Relaxed structures from a DFT study of the aqueous cleavage of the Si-O bond of Si(OH)3-OSi(OH)3 (a cluster model of SiO2) by water (helped by acetic acid); 3 further explicit waters

They can include metastable forms and fragments. Learned potentials proposed many of the starting structures.

The reactants' complex (2 C, 18 H, 13 O and 2 Si atoms, singlet), relaxed in B3LYP-D4 in a continuum of water:
35
pbc="F F F"
O 1.668 -2.055 1.932
Si 0.364 -1.319 1.303
O -0.773 -2.456 1.001
O -0.164 -0.22 2.399
O 0.751 -0.574 -0.097
Si 1.435 0.674 -0.893
O 0.986 2.092 -0.2
O 3.051 0.506 -0.905
O 0.919 0.704 -2.441
O -1.728 2.533 -0.287
C -1.958 -1.767 -2.54
C -2.253 -0.686 -1.547
O -1.97 0.531 -1.981
O -2.681 -0.907 -0.415
O -2.523 0.84 1.755
O 3.93 -1.72 0.426
O 1.351 2.111 2.453
H 2.515 -1.995 1.426
H -1.583 -2.141 0.552
H -1.062 0.191 2.224
H 1.158 2.193 0.779
H 3.433 -0.293 -0.466
H -0.046 0.73 -2.577
H -1.997 3.408 -0.609
H -0.74 2.531 -0.273
H -2.501 -2.683 -2.28
H -0.874 -1.969 -2.495
H -2.197 -1.44 -3.561
H -2.043 1.254 -1.278
H -2.758 0.209 1.04
H -2.278 1.637 1.238
H 4.74 -1.581 0.944
H 4.128 -2.473 -0.155
H 0.805 1.307 2.615
H 0.892 2.83 2.913

The products' complex (2 C, 18 H, 13 O and 2 Si atoms, singlet), relaxed in B3LYP-D4 in a continuum of water:
35
pbc="F F F"
O -1.877 1.101 2.335
Si -2.196 1.96 0.991
O -0.761 2.342 0.29
O -2.912 3.375 1.395
O -3.18 1.167 -0.045
Si 1.242 0.194 -1.889
O 2.502 -0.815 -2.038
O -0.188 -0.419 -2.412
O 1.057 0.499 -0.295
O -0.495 3.477 -2.102
C 2.74 -3.164 2.407
C 2.481 -2.204 1.288
O 1.669 -1.21 1.619
O 2.97 -2.315 0.165
O -2.161 -1.263 -0.7
O -1.242 -1.473 1.908
O 1.486 1.542 -2.793
H -1.63 0.139 2.232
H -0.753 2.823 -0.587
H -3.806 3.356 1.767
H 2.709 -1.383 -1.251
H -0.332 -0.588 -3.356
H 0.379 1.169 0.003
H 0.186 2.886 -2.488
H -1.267 3.384 -2.683
H 3.203 -2.624 3.247
H 3.394 -3.977 2.075
H 1.781 -3.569 2.767
H 1.501 -0.569 0.861
H -2.714 -1.952 -1.1
H -2.898 0.26 -0.329
H -0.269 -1.53 1.899
H -1.511 -1.532 0.963
H -1.465 -1.05 -1.364
H 2.359 1.964 -2.781

An intermediate (2 C, 18 H, 13 O and 2 Si atoms, singlet), relaxed in B3LYP-D4 in a continuum of water:
35
pbc="F F F"
O -0.595 2.983 -0.878
Si -0.349 1.412 -1.236
O -1.463 0.948 -2.37
O 1.123 1.243 -1.937
O -0.425 0.461 0.078
Si -1.781 -0.117 1.092
O -1.126 0.791 2.359
O -2.858 0.57 -0.015
O -3.034 -0.697 2.165
O 0.26 -2.379 -1.15
C 4.107 -0.793 1.038
C 2.753 -0.64 0.42
O 1.859 -0.07 1.192
O 2.499 -0.997 -0.741
O -0.929 -1.592 -3.267
O -1.201 -1.695 0.776
O -0.306 3.327 1.78
H -0.459 3.218 0.08
H -2.329 0.814 -1.933
H 1.613 0.422 -1.741
H -1.633 0.713 3.18
H -3.788 0.514 0.244
H -3.69 -1.285 1.766
H -0.197 -2.081 -2.027
H 1.101 -1.846 -1.049
H 4.605 0.191 1.014
H 4.709 -1.513 0.471
H 4.018 -1.096 2.09
H 0.966 0.091 0.724
H -1.141 -0.646 -3.072
H -0.355 -1.577 -4.048
H -0.357 -2.103 -0.352
H -1.658 -2.407 1.246
H -0.559 2.409 2.056
H 0.621 3.427 2.047

An intermediate (2 C, 18 H, 13 O and 2 Si atoms, singlet), relaxed in B3LYP-D4 in a continuum of water:
35
pbc="F F F"
O 0.924 2.67 -0.781
Si -0.066 1.486 -1.266
O -1.529 2.073 -1.686
O 0.696 0.696 -2.468
O -0.361 0.41 -0.013
Si -2.037 -0.146 0.938
O -2.65 -0.216 -0.627
O -1.063 -1.42 1.406
O -3.454 -0.563 1.783
O 0.381 -2.67 -0.59
C 4.337 -0.334 0.684
C 2.907 -0.72 0.448
O 1.962 -0.134 0.989
O 2.745 -1.722 -0.38
O -1.067 -1.428 -2.598
O -1.89 1.341 1.677
O 0.07 3.28 1.689
H 0.712 3.021 0.128
H -2.258 1.435 -1.549
H 0.209 -0.108 -2.759
H -3.604 -0.387 -0.667
H -1.467 -2.013 2.056
H -3.838 -1.432 1.598
H -0.086 -2.33 -1.388
H 1.763 -2.031 -0.47
H 4.787 -0.028 -0.274
H 4.901 -1.207 1.047
H 4.402 0.488 1.406
H 0.482 0.059 0.419
H -1.51 -1.845 -3.352
H -1.779 -1.092 -2.009
H -0.137 -2.3 0.163
H -2.598 1.527 2.313
H -0.616 2.574 1.765
H 0.728 3.066 2.368
